Relaxed surfaces of ZnTi4N3 (P63/mmc)

Miller indices refer to the conventional cell with roughly a = 3.0 Å, c = 23.3 Å. A slab's termination, or an adsorbate's site, needn't be the most stable one. Unless it was free, the lattice is the bulk crystal's, which may come from another functional.

A (10-10) slab (18 N, 24 Ti and 6 Zn atoms), relaxed in RPBE:
48
Lattice="3.0267 0 0 0 23.4734 0 0 0 26.9323" pbc="T T F"
Zn 0 17.605 8.202
Ti 1.513 15.303 8.499
Ti 1.513 19.907 8.499
N 0 14.144 9.107
N 0 21.066 9.107
Ti 1.513 13.027 10.17
Ti 1.513 22.183 10.17
Zn 1.513 17.605 10.391
N 0 0.024 10.815
N 0 11.713 10.815
Ti 0 15.38 10.925
Ti 0 19.83 10.925
Ti 1.513 1.1 11.799
Ti 1.513 10.636 11.799
N 1.513 14.242 11.821
N 1.513 20.968 11.821
N 0 2.504 12.45
N 0 9.232 12.45
Ti 0 13.013 12.616
Ti 0 22.197 12.616
Zn 0 17.605 12.76
Ti 1.513 3.513 13.35
Ti 1.513 8.224 13.35
N 1.513 0 13.466
N 1.513 11.737 13.466
Ti 1.513 15.249 13.583
Ti 1.513 19.961 13.583
Zn 0 5.868 14.173
Ti 0 1.277 14.316
Ti 0 10.46 14.316
N 0 14.241 14.482
N 0 20.969 14.482
N 1.513 2.505 15.111
N 1.513 9.232 15.111
Ti 1.513 12.837 15.134
Ti 1.513 22.373 15.134
Ti 0 3.644 16.007
Ti 0 8.093 16.007
N 0 11.761 16.117
N 0 23.449 16.117
Zn 1.513 5.868 16.541
Ti 1.513 1.29 16.762
Ti 1.513 10.447 16.762
N 0 2.408 17.826
N 0 9.329 17.826
Ti 1.513 3.566 18.433
Ti 1.513 8.17 18.433
Zn 0 5.868 18.731

A (10-10) slab with H added as an adsorbate (1 H, 36 N, 48 Ti and 12 Zn atoms), relaxed in RPBE with the first 80 atoms held:
97
Lattice="6.0534 0 0 0 23.4734 0 0 0 26.9323" pbc="T T F"
Zn 0 17.605 6.952
Zn 3.027 17.605 6.952
Ti 1.513 15.303 7.249
Ti 4.54 15.303 7.249
Ti 1.513 19.907 7.249
Ti 4.54 19.907 7.249
N 0 14.144 7.857
N 3.027 14.144 7.857
N 0 21.066 7.857
N 3.027 21.066 7.857
Ti 1.513 13.027 8.92
Ti 4.54 13.027 8.92
Ti 1.513 22.183 8.92
Ti 4.54 22.183 8.92
Zn 1.513 17.605 9.141
Zn 4.54 17.605 9.141
N 0 0.024 9.565
N 3.027 0.024 9.565
N 0 11.713 9.565
N 3.027 11.713 9.565
Ti 0 15.38 9.675
Ti 3.027 15.38 9.675
Ti 0 19.83 9.675
Ti 3.027 19.83 9.675
Ti 1.513 1.1 10.549
Ti 4.54 1.1 10.549
Ti 1.513 10.636 10.549
Ti 4.54 10.636 10.549
N 1.513 14.242 10.571
N 4.54 14.242 10.571
N 1.513 20.968 10.571
N 4.54 20.968 10.571
N 0 2.504 11.2
N 3.027 2.504 11.2
N 0 9.232 11.2
N 3.027 9.232 11.2
Ti 0 13.013 11.366
Ti 3.027 13.013 11.366
Ti 0 22.197 11.366
Ti 3.027 22.197 11.366
Zn 0 17.605 11.51
Zn 3.027 17.605 11.51
Ti 1.513 3.513 12.1
Ti 4.54 3.513 12.1
Ti 1.513 8.224 12.1
Ti 4.54 8.224 12.1
N 1.513 0 12.216
N 4.54 0 12.216
N 1.513 11.737 12.216
N 4.54 11.737 12.216
Ti 1.513 15.249 12.333
Ti 4.54 15.249 12.333
Ti 1.513 19.961 12.333
Ti 4.54 19.961 12.333
Zn 0 5.868 12.923
Zn 3.027 5.868 12.923
Ti 0 1.277 13.066
Ti 3.027 1.277 13.066
Ti 0 10.46 13.066
Ti 3.027 10.46 13.066
N 0 14.241 13.232
N 3.027 14.241 13.232
N 0 20.969 13.232
N 3.027 20.969 13.232
N 1.513 2.505 13.861
N 4.54 2.505 13.861
N 1.513 9.232 13.861
N 4.54 9.232 13.861
Ti 1.513 12.837 13.884
Ti 4.54 12.837 13.884
Ti 1.513 22.373 13.884
Ti 4.54 22.373 13.884
Ti 0 3.644 14.757
Ti 3.027 3.644 14.757
Ti 0 8.093 14.757
Ti 3.027 8.093 14.757
N 0 11.761 14.867
N 3.027 11.761 14.867
N 0 23.449 14.867
N 3.027 23.449 14.867
Ti 1.521 1.296 15.516
Ti 4.532 1.296 15.516
Zn 1.457 5.863 15.467
Zn 4.596 5.863 15.467
Ti 1.515 10.445 15.514
Ti 4.539 10.445 15.514
N 0 2.403 16.525
N 3.027 2.407 16.592
N 0 9.326 16.562
N 3.027 9.323 16.588
Ti 1.486 3.556 17.214
Ti 4.567 3.556 17.214
Ti 1.498 8.172 17.193
Ti 4.556 8.172 17.193
Zn 3.027 5.861 17.652
Zn 0 6 17.95
H 0 4.171 18.419

A (10-10) slab with N added as an adsorbate (37 N, 48 Ti and 12 Zn atoms), relaxed in RPBE with the first 80 atoms held:
97
Lattice="6.0534 0 0 0 23.4734 0 0 0 26.9323" pbc="T T F"
Zn 0 17.605 6.952
Zn 3.027 17.605 6.952
Ti 1.513 15.303 7.249
Ti 4.54 15.303 7.249
Ti 1.513 19.907 7.249
Ti 4.54 19.907 7.249
N 0 14.144 7.857
N 3.027 14.144 7.857
N 0 21.066 7.857
N 3.027 21.066 7.857
Ti 1.513 13.027 8.92
Ti 4.54 13.027 8.92
Ti 1.513 22.183 8.92
Ti 4.54 22.183 8.92
Zn 1.513 17.605 9.141
Zn 4.54 17.605 9.141
N 0 0.024 9.565
N 3.027 0.024 9.565
N 0 11.713 9.565
N 3.027 11.713 9.565
Ti 0 15.38 9.675
Ti 3.027 15.38 9.675
Ti 0 19.83 9.675
Ti 3.027 19.83 9.675
Ti 1.513 1.1 10.549
Ti 4.54 1.1 10.549
Ti 1.513 10.636 10.549
Ti 4.54 10.636 10.549
N 1.513 14.242 10.571
N 4.54 14.242 10.571
N 1.513 20.968 10.571
N 4.54 20.968 10.571
N 0 2.504 11.2
N 3.027 2.504 11.2
N 0 9.232 11.2
N 3.027 9.232 11.2
Ti 0 13.013 11.366
Ti 3.027 13.013 11.366
Ti 0 22.197 11.366
Ti 3.027 22.197 11.366
Zn 0 17.605 11.51
Zn 3.027 17.605 11.51
Ti 1.513 3.513 12.1
Ti 4.54 3.513 12.1
Ti 1.513 8.224 12.1
Ti 4.54 8.224 12.1
N 1.513 0 12.216
N 4.54 0 12.216
N 1.513 11.737 12.216
N 4.54 11.737 12.216
Ti 1.513 15.249 12.333
Ti 4.54 15.249 12.333
Ti 1.513 19.961 12.333
Ti 4.54 19.961 12.333
Zn 0 5.868 12.923
Zn 3.027 5.868 12.923
Ti 0 1.277 13.066
Ti 3.027 1.277 13.066
Ti 0 10.46 13.066
Ti 3.027 10.46 13.066
N 0 14.241 13.232
N 3.027 14.241 13.232
N 0 20.969 13.232
N 3.027 20.969 13.232
N 1.513 2.505 13.861
N 4.54 2.505 13.861
N 1.513 9.232 13.861
N 4.54 9.232 13.861
Ti 1.513 12.837 13.884
Ti 4.54 12.837 13.884
Ti 1.513 22.373 13.884
Ti 4.54 22.373 13.884
Ti 0 3.644 14.757
Ti 3.027 3.644 14.757
Ti 0 8.093 14.757
Ti 3.027 8.093 14.757
N 0 11.761 14.867
N 3.027 11.761 14.867
N 0 23.449 14.867
N 3.027 23.449 14.867
Ti 1.495 1.3 15.514
Ti 4.558 1.299 15.514
Zn 1.609 5.859 15.478
Zn 4.445 5.859 15.477
Ti 1.513 10.446 15.513
Ti 4.541 10.446 15.513
N 3.026 2.399 16.44
N 0 2.389 16.605
N 0 9.323 16.587
N 3.027 9.337 16.559
Ti 1.538 8.181 17.2
Ti 4.516 8.181 17.2
Ti 1.638 3.555 17.342
Ti 4.416 3.555 17.34
Zn 6.052 5.941 17.552
Zn 3.025 6.075 18.26
N 3.028 4.083 18.515

A (10-10) slab (36 N, 48 Ti and 12 Zn atoms), relaxed in RPBE with the first 80 atoms held:
96
Lattice="6.0534 0 0 0 23.4734 0 0 0 26.9323" pbc="T T F"
Zn 0 17.605 6.952
Zn 3.027 17.605 6.952
Ti 1.513 15.303 7.249
Ti 4.54 15.303 7.249
Ti 1.513 19.907 7.249
Ti 4.54 19.907 7.249
N 0 14.144 7.857
N 3.027 14.144 7.857
N 0 21.066 7.857
N 3.027 21.066 7.857
Ti 1.513 13.027 8.92
Ti 4.54 13.027 8.92
Ti 1.513 22.183 8.92
Ti 4.54 22.183 8.92
Zn 1.513 17.605 9.141
Zn 4.54 17.605 9.141
N 0 0.024 9.565
N 3.027 0.024 9.565
N 0 11.713 9.565
N 3.027 11.713 9.565
Ti 0 15.38 9.675
Ti 3.027 15.38 9.675
Ti 0 19.83 9.675
Ti 3.027 19.83 9.675
Ti 1.513 1.1 10.549
Ti 4.54 1.1 10.549
Ti 1.513 10.636 10.549
Ti 4.54 10.636 10.549
N 1.513 14.242 10.571
N 4.54 14.242 10.571
N 1.513 20.968 10.571
N 4.54 20.968 10.571
N 0 2.504 11.2
N 3.027 2.504 11.2
N 0 9.232 11.2
N 3.027 9.232 11.2
Ti 0 13.013 11.366
Ti 3.027 13.013 11.366
Ti 0 22.197 11.366
Ti 3.027 22.197 11.366
Zn 0 17.605 11.51
Zn 3.027 17.605 11.51
Ti 1.513 3.513 12.1
Ti 4.54 3.513 12.1
Ti 1.513 8.224 12.1
Ti 4.54 8.224 12.1
N 1.513 0 12.216
N 4.54 0 12.216
N 1.513 11.737 12.216
N 4.54 11.737 12.216
Ti 1.513 15.249 12.333
Ti 4.54 15.249 12.333
Ti 1.513 19.961 12.333
Ti 4.54 19.961 12.333
Zn 0 5.868 12.923
Zn 3.027 5.868 12.923
Ti 0 1.277 13.066
Ti 3.027 1.277 13.066
Ti 0 10.46 13.066
Ti 3.027 10.46 13.066
N 0 14.241 13.232
N 3.027 14.241 13.232
N 0 20.969 13.232
N 3.027 20.969 13.232
N 1.513 2.505 13.861
N 4.54 2.505 13.861
N 1.513 9.232 13.861
N 4.54 9.232 13.861
Ti 1.513 12.837 13.884
Ti 4.54 12.837 13.884
Ti 1.513 22.373 13.884
Ti 4.54 22.373 13.884
Ti 0 3.644 14.757
Ti 3.027 3.644 14.757
Ti 0 8.093 14.757
Ti 3.027 8.093 14.757
N 0 11.761 14.867
N 3.027 11.761 14.867
N 0 23.449 14.867
N 3.027 23.449 14.867
Zn 1.514 5.868 15.284
Zn 4.539 5.868 15.284
Ti 1.513 1.29 15.513
Ti 4.54 1.29 15.513
Ti 1.513 10.447 15.513
Ti 4.54 10.447 15.513
N 0 2.405 16.578
N 3.027 2.407 16.577
N 0 9.332 16.578
N 3.027 9.331 16.578
Ti 1.513 3.564 17.183
Ti 4.54 3.564 17.183
Ti 1.513 8.174 17.184
Ti 4.54 8.174 17.184
Zn 0 5.869 17.467
Zn 3.027 5.87 17.472

A (10-12) slab (30 N, 40 Ti and 10 Zn atoms), relaxed in r2SCAN:
80
Lattice="2.9928 0 0 0 23.7064 0 0 0 31.4393" pbc="T T F"
Ti 0 18.91 7.678
N 1.496 19.949 8.428
Zn 0 16.349 8.778
Ti 1.496 14.082 9.069
N 0 12.835 9.478
Ti 0 20.811 9.69
Ti 1.496 18.395 9.934
Ti 1.496 11.538 10.257
N 1.496 21.907 10.648
N 0 10.137 10.665
N 0 19.31 11.048
Zn 1.496 15.941 11.188
Ti 1.496 8.862 11.358
Ti 0 13.663 11.475
N 0 7.408 11.724
Ti 0 22.775 11.8
N 1.496 12.372 12.102
Ti 1.496 20.286 12.136
Ti 1.496 6.202 12.366
Ti 0 17.861 12.494
N 1.496 0.223 12.729
Ti 0 11.022 12.675
Zn 0 3.854 12.879
N 1.496 9.602 13.196
N 0 21.366 13.192
N 1.496 18.747 13.577
Ti 0 1.147 13.74
Zn 0 15.39 13.706
Ti 0 8.176 13.778
Ti 1.496 13.083 14.015
N 1.496 6.829 14.322
Ti 1.496 22.438 14.308
N 0 11.815 14.621
Ti 0 19.804 14.649
Ti 0 5.559 14.899
Zn 1.496 3.184 15.14
Ti 1.496 17.334 15.081
Ti 1.496 10.417 15.168
N 0 23.487 15.323
N 0 9.02 15.72
N 1.496 20.873 15.72
N 0 18.258 16.117
Ti 1.496 7.622 16.272
Zn 1.496 14.856 16.3
Ti 1.496 0.705 16.358
Ti 0 12.48 16.54
N 0 6.224 16.818
Ti 0 21.941 16.79
N 1.496 11.21 17.117
Ti 1.496 19.308 17.132
Ti 1.496 4.956 17.424
Zn 0 2.649 17.734
Ti 0 9.863 17.661
Ti 0 16.892 17.7
N 1.496 22.999 17.862
N 1.496 8.437 18.244
N 0 20.379 18.248
Zn 0 14.185 18.561
N 1.496 17.816 18.71
Ti 0 7.017 18.764
Ti 0 0.178 18.946
Ti 1.496 11.837 19.073
N 1.496 5.667 19.337
Ti 1.496 21.46 19.303
Ti 0 18.97 19.639
N 0 10.631 19.715
Ti 0 4.376 19.965
Ti 1.496 9.177 20.081
Zn 1.496 2.098 20.251
N 0 22.436 20.391
N 0 7.902 20.774
N 1.496 19.838 20.792
Ti 1.496 6.501 21.182
Ti 1.496 23.35 21.505
Ti 0 20.934 21.749
N 0 5.204 21.961
Ti 1.496 3.957 22.371
Zn 0 1.69 22.661
N 1.496 21.797 23.011
Ti 0 22.836 23.761

A (0001) slab (6 N, 8 Ti and 2 Zn atoms), relaxed in r2SCAN with the first 9 atoms held:
16
Lattice="2.9928 0 0 -1.4964 2.5918 0 0 0 35.6274" pbc="T T F"
Ti 0 1.728 11.884
N 0 0 13.133
Ti 1.496 0.864 14.382
N 0 1.728 15.598
Ti 0 0 16.711
Zn 1.496 0.864 18.916
Ti 0 0 21.122
N 0 1.728 22.235
Ti 1.496 0.864 23.451
Zn 0 1.728 7.425
Ti 0 0 9.538
N 1.496 0.864 10.668
N 0 0 24.701
Ti 0 1.728 25.955
N 1.496 0.864 27.164
Ti 0 0 28.282

A (10-18) slab (36 N, 48 Ti and 12 Zn atoms), relaxed in r2SCAN:
96
Lattice="2.9928 0 0 0 31.0652 0 0 0 26.2069" pbc="T T F"
N 0 0.296 7.302
Ti 1.496 7.828 7.891
N 0 9.18 7.916
Ti 1.496 23.145 7.921
Ti 0 29.513 7.964
Ti 1.496 0.813 8.338
Ti 1.496 10.643 8.3
N 0 12.09 8.306
Zn 1.496 19.77 8.294
N 0 27.532 8.322
N 0 15.039 8.55
Ti 1.496 13.516 8.619
Ti 1.496 16.328 8.766
Ti 0 25.611 8.765
Zn 1.496 3.599 9.051
N 0 23.429 9.179
N 1.496 29.96 9.228
Ti 0 5.974 9.695
Ti 1.496 27.873 9.711
N 1.496 7.385 9.848
Zn 0 18.376 9.85
Ti 0 21.421 9.797
Ti 0 8.833 10.079
N 1.496 25.835 10.17
N 1.496 10.378 10.252
Ti 0 11.883 10.496
N 1.496 13.356 10.634
Ti 1.496 23.769 10.62
Ti 0 30.233 10.622
Zn 0 1.949 10.725
Ti 0 14.8 10.695
N 1.496 21.743 11.174
N 0 28.281 11.209
Ti 1.496 4.219 11.637
Zn 1.496 16.956 11.558
N 0 5.637 11.74
Ti 1.496 19.752 11.701
Ti 0 26.203 11.651
Ti 1.496 7.114 11.926
N 0 24.137 12.129
N 0 8.623 12.174
Ti 1.496 10.13 12.363
N 0 11.628 12.573
Ti 0 22.063 12.597
Ti 1.496 28.518 12.592
Zn 1.496 0.235 12.747
Ti 1.496 13.041 12.656
N 0 20.023 13.093
N 1.496 26.538 13.114
Zn 0 15.261 13.46
Ti 0 2.455 13.551
N 1.496 3.868 13.634
Ti 0 18.043 13.615
Ti 1.496 24.498 13.61
Ti 0 5.366 13.844
N 1.496 6.873 14.033
N 1.496 22.424 14.078
Ti 0 8.382 14.281
N 1.496 9.859 14.467
Ti 0 26.809 14.506
Ti 0 11.277 14.569
Ti 1.496 20.358 14.556
Zn 0 29.605 14.649
N 1.496 18.28 14.998
N 0 24.818 15.033
Ti 1.496 0.696 15.512
Zn 1.496 13.547 15.482
N 0 2.14 15.572
Ti 1.496 16.328 15.585
Ti 0 22.792 15.587
Ti 1.496 3.613 15.711
N 0 5.118 15.955
N 0 20.726 16.037
Ti 1.496 6.662 16.128
N 0 8.11 16.359
Ti 1.496 25.14 16.409
Zn 1.496 28.185 16.357
Ti 1.496 9.522 16.512
Ti 0 18.688 16.496
N 0 16.601 16.979
N 1.496 23.132 17.028
Zn 0 11.896 17.156
Ti 1.496 20.95 17.442
Ti 0 30.233 17.441
Ti 0 1.979 17.588
N 1.496 0.456 17.657
N 1.496 3.406 17.901
Ti 0 4.853 17.907
Ti 0 14.683 17.869
N 1.496 19.029 17.884
Zn 0 26.791 17.913
Ti 1.496 17.048 18.243
N 1.496 6.316 18.291
Ti 0 7.667 18.316
Ti 0 23.416 18.286
N 1.496 15.2 18.905

A (10-11) slab (24 N, 32 Ti and 8 Zn atoms), relaxed in r2SCAN with the first 38 atoms held:
64
Lattice="2.9928 0 0 1.4964 23.2774 0 0 0 29.4794" pbc="T T F"
N 2.993 8.276 11.583
Ti 2.993 11.966 11.997
N 1.496 19.866 12.012
Ti 1.496 7.073 12.318
Ti 2.993 0.279 12.426
Zn 2.993 16.472 12.501
N 1.496 10.629 12.716
Zn 2.993 4.785 12.931
Ti 2.993 20.978 13.006
Ti 1.496 14.184 13.114
N 1.496 1.391 13.42
Ti 2.993 9.291 13.436
Ti 1.496 18.567 13.606
N 2.993 12.982 13.849
N 1.496 22.123 14.004
N 1.496 7.987 14.159
Ti 2.993 2.401 14.402
Ti 1.496 11.677 14.572
N 2.993 19.578 14.588
Ti 2.993 6.784 14.893
Ti 2.993 23.268 15.002
Zn 1.496 16.183 15.077
N 2.993 10.34 15.292
Zn 1.496 4.497 15.506
Ti 1.496 20.69 15.582
Ti 2.993 13.896 15.69
N 2.993 1.102 15.995
Ti 1.496 9.003 16.011
Ti 2.993 18.279 16.181
N 1.496 12.693 16.425
N 2.993 21.834 16.58
N 2.993 7.699 16.735
Ti 1.496 2.113 16.978
Ti 2.993 11.389 17.148
N 1.496 19.289 17.164
Ti 1.496 6.496 17.469
Ti 1.496 22.979 17.577
N 1.496 10.051 17.867
Ti 1.496 14.652 8.147
Zn 2.993 16.941 8.309
N 2.993 13.406 8.62
Ti 1.496 19.207 8.647
N 2.993 20.315 9.392
Ti 1.496 12.198 9.534
N 2.993 10.839 10.128
Zn 1.496 16.703 10.356
Ti 2.993 14.439 10.504
Ti 1.496 21.296 10.552
Ti 1.496 9.659 10.984
Ti 2.993 18.885 10.991
N 1.496 13.231 11.282
N 2.993 22.519 11.397
Zn 2.993 4.203 18.008
Ti 2.993 20.505 18.051
N 1.496 0.788 18.547
Ti 2.993 8.714 18.471
N 1.496 21.478 19.148
N 1.496 7.5 19.378
Ti 2.993 1.814 19.568
Ti 2.993 6.281 19.894
Ti 2.993 22.677 20.021
Zn 1.496 4.011 20.451
N 2.993 0.377 21.186
Ti 1.496 1.497 21.836

A (10-13) slab (30 N, 40 Ti and 10 Zn atoms), relaxed in r2SCAN with the first 39 atoms held:
80
Lattice="2.9928 0 0 1.4964 24.4045 0 0 0 29.3405" pbc="T T F"
Ti 2.993 9.945 11.754
Ti 2.993 0.088 12.087
N 1.496 8.486 12.175
Ti 1.496 19.367 12.187
Ti 2.993 22.01 12.164
Ti 2.993 16.884 12.264
Ti 2.993 7.027 12.596
N 1.496 5.6 13.028
Zn 2.993 14.243 13.199
Ti 1.496 11.878 13.315
N 1.496 17.664 13.437
N 2.993 20.276 13.403
N 1.496 22.887 13.37
Ti 2.993 4.269 13.492
Zn 1.496 1.903 13.608
N 2.993 10.547 13.779
Ti 1.496 9.119 14.211
Ti 2.993 23.667 14.543
N 2.993 7.66 14.632
Ti 2.993 18.541 14.643
Ti 1.496 21.184 14.62
Ti 1.496 16.058 14.72
Ti 1.496 6.201 15.053
N 2.993 4.774 15.484
Zn 1.496 13.418 15.655
Ti 2.993 11.052 15.772
N 2.993 22.061 15.826
Ti 1.496 3.443 15.949
N 2.993 16.839 15.894
N 1.496 19.45 15.86
Zn 2.993 1.078 16.065
N 1.496 9.721 16.236
Ti 2.993 8.294 16.668
Ti 1.496 22.841 17
N 1.496 6.835 17.089
Ti 1.496 17.716 17.1
Ti 2.993 20.358 17.077
Ti 2.993 15.233 17.177
Ti 2.993 5.376 17.51
Ti 2.993 18.477 7.65
Ti 1.496 13.408 8.518
Zn 2.993 15.738 8.494
N 1.496 19.438 8.513
N 2.993 12.113 8.778
Ti 1.496 10.731 9.413
N 2.993 9.285 9.686
Ti 1.496 17.7 9.805
Ti 2.993 20.166 9.858
Ti 1.496 7.934 10.257
N 2.993 6.458 10.483
Ti 2.993 12.718 10.848
Zn 1.496 15.058 10.811
Ti 1.496 5.197 11.018
N 2.993 18.509 11.009
N 1.496 21.065 10.985
N 2.993 23.76 11.222
Zn 2.993 2.844 11.317
N 1.496 11.36 11.333
N 1.496 3.953 17.93
Zn 2.993 12.501 17.943
Ti 1.496 10.129 18.245
N 2.993 18.612 18.315
N 1.496 21.247 18.279
Ti 2.993 2.592 18.406
N 1.496 15.997 18.375
Zn 1.496 0.243 18.485
N 2.993 8.862 18.778
Ti 1.496 7.383 19.008
Ti 2.993 16.986 19.462
Ti 1.496 19.55 19.534
Ti 2.993 22.007 19.472
N 2.993 6.025 19.578
Ti 1.496 4.574 19.85
N 2.993 3.18 20.479
Ti 1.496 1.883 20.746
N 2.993 20.421 20.748
N 1.496 17.736 20.788
Zn 1.496 23.922 20.862
Ti 2.993 18.681 21.763
Ti 1.496 21.16 21.863

A (10-18) slab (36 N, 48 Ti and 12 Zn atoms), relaxed in r2SCAN with the first 35 atoms held:
96
Lattice="2.9928 0 0 0 31.0652 0 0 0 25.9949" pbc="T T F"
N 0 13.084 10.852
N 1.496 19.638 10.925
Zn 0 8.306 11.21
Ti 0 11.102 11.395
Ti 1.496 17.579 11.4
Ti 0 26.634 11.395
N 1.496 28.04 11.495
Ti 0 29.522 11.663
N 1.496 15.496 11.853
N 1.496 31.028 11.853
Ti 0 1.47 12.044
N 1.496 2.952 12.212
Ti 0 4.357 12.311
Ti 1.496 13.413 12.306
Ti 0 19.89 12.311
Zn 0 22.685 12.497
N 1.496 11.354 12.782
N 0 17.908 12.855
Zn 1.496 6.576 13.14
Ti 1.496 9.372 13.325
Ti 0 15.849 13.33
Ti 1.496 24.904 13.325
N 0 26.31 13.425
Ti 1.496 27.792 13.593
N 0 13.766 13.783
N 0 29.298 13.783
Ti 1.496 30.805 13.974
N 0 1.222 14.142
Ti 1.496 2.628 14.241
Ti 0 11.683 14.236
Ti 1.496 18.16 14.241
Zn 1.496 20.956 14.427
N 0 9.624 14.712
N 1.496 16.178 14.785
Zn 0 4.846 15.07
N 1.496 0.486 7.604
Ti 0 14.534 7.637
Ti 1.496 20.811 7.64
Ti 0 30.198 7.605
Ti 0 1.956 7.967
N 1.496 3.41 7.964
Zn 0 11.136 7.982
N 1.496 18.92 8.047
N 1.496 6.372 8.216
Ti 0 4.843 8.276
Ti 0 23.235 8.335
Ti 0 7.662 8.439
Ti 1.496 16.987 8.498
Zn 0 26.036 8.756
N 1.496 14.814 8.897
N 0 21.314 8.942
Ti 0 19.272 9.445
Ti 1.496 28.361 9.434
Zn 1.496 9.729 9.517
Ti 1.496 12.795 9.487
N 0 29.774 9.571
Ti 1.496 0.16 9.77
N 0 1.707 9.923
N 0 17.211 9.909
Ti 1.496 3.212 10.146
N 0 4.683 10.29
Ti 0 15.14 10.343
Ti 1.496 21.596 10.334
Ti 1.496 6.126 10.36
Zn 1.496 24.363 10.519
Ti 0 7.644 15.254
Ti 1.496 14.129 15.269
Ti 0 23.128 15.286
N 1.496 24.574 15.345
Ti 0 26.047 15.489
N 1.496 12.065 15.747
N 1.496 27.555 15.714
Ti 0 29.104 15.868
Zn 0 19.55 16.1
N 1.496 30.554 16.064
Ti 0 0.898 16.194
Ti 1.496 10.044 16.173
Ti 0 16.495 16.15
N 1.496 7.925 16.645
N 0 14.481 16.715
Zn 1.496 3.253 16.828
Ti 1.496 21.601 17.205
Ti 0 12.301 17.391
N 0 22.892 17.431
Ti 1.496 24.418 17.363
Ti 1.496 5.993 17.526
N 0 10.32 17.565
Zn 1.496 18.16 17.645
N 0 25.854 17.672
Ti 1.496 27.305 17.669
Ti 0 8.356 17.914
Ti 1.496 14.728 18.029
N 0 28.777 18.031
Ti 1.496 30.132 18.033
N 1.496 12.94 18.485
N 0 6.505 18.562

A (10-17) slab (36 N, 48 Ti and 12 Zn atoms), relaxed in r2SCAN with the first 37 atoms held:
96
Lattice="2.9928 0 0 1.4964 29.3987 0 0 0 26.6843" pbc="T T F"
Ti 2.993 22.551 11.177
Ti 1.496 4.686 11.439
N 2.993 6.096 11.446
N 1.496 27.073 11.429
Ti 1.496 7.585 11.517
N 2.993 9.101 11.607
Ti 1.496 10.617 11.698
N 2.993 12.107 11.769
Ti 1.496 13.516 11.776
N 2.993 20.528 11.786
Ti 1.496 25.05 12.038
Zn 2.993 15.784 12.457
Ti 2.993 18.586 12.459
N 1.496 23.001 12.627
Zn 1.496 0.818 12.797
Ti 2.993 27.416 12.796
Ti 1.496 20.952 13.216
Ti 2.993 3.087 13.478
N 1.496 4.496 13.486
N 2.993 25.473 13.468
Ti 2.993 5.986 13.556
N 1.496 7.502 13.647
Ti 2.993 9.017 13.738
N 1.496 10.507 13.808
Ti 2.993 11.916 13.815
N 1.496 18.929 13.825
Ti 2.993 23.45 14.078
Zn 1.496 14.185 14.497
Ti 1.496 16.986 14.498
N 2.993 21.401 14.667
Ti 1.496 25.816 14.835
Zn 1.496 28.618 14.837
Ti 2.993 19.352 15.255
Ti 1.496 1.487 15.518
N 2.993 2.897 15.525
N 1.496 23.874 15.508
Ti 1.496 4.386 15.595
N 2.993 9.339 7.333
N 2.993 0.529 7.37
Ti 1.496 7.988 7.419
N 2.993 12.279 7.497
Ti 1.496 10.834 7.595
N 2.993 15.251 7.578
Ti 1.496 13.736 7.72
Ti 1.496 16.559 7.762
N 2.993 23.539 7.876
Ti 1.496 28.126 8.143
Ti 1.496 1.109 8.37
Ti 2.993 21.778 8.456
Zn 2.993 18.763 8.551
N 1.496 26.197 8.63
Zn 1.496 3.893 8.897
Ti 1.496 24.229 8.927
Ti 2.993 6.284 9.376
N 1.496 7.698 9.412
N 2.993 28.639 9.38
Ti 2.993 9.156 9.515
N 1.496 10.709 9.564
Ti 2.993 12.224 9.69
N 1.496 13.694 9.741
Ti 2.993 15.129 9.727
N 1.496 22.123 9.746
Ti 2.993 26.559 9.997
Ti 1.496 20.144 10.423
Zn 1.496 17.33 10.493
N 2.993 24.576 10.559
Zn 2.993 2.367 10.706
Ti 1.496 29.009 10.751
N 2.993 5.902 15.702
Ti 1.496 7.452 15.761
Ti 1.496 10.318 15.85
N 2.993 17.311 15.838
N 2.993 8.914 15.85
Ti 1.496 21.853 16.146
Zn 2.993 12.617 16.592
Ti 2.993 15.396 16.575
Zn 2.993 27.306 16.627
N 1.496 19.808 16.719
Ti 2.993 24.248 16.852
Ti 1.496 17.775 17.307
Ti 2.993 0.054 17.542
Ti 2.993 2.88 17.546
N 2.993 22.267 17.573
N 1.496 1.355 17.683
Ti 2.993 5.803 17.677
N 1.496 4.335 17.766
N 1.496 7.278 17.948
Ti 2.993 8.653 17.877
N 1.496 15.768 17.943
Ti 2.993 20.114 18.102
Zn 1.496 25.996 18.247
Zn 1.496 11.032 18.449
Ti 1.496 13.887 18.672
N 2.993 18.216 18.677
Ti 1.496 22.626 18.808
Ti 2.993 16.354 19.207
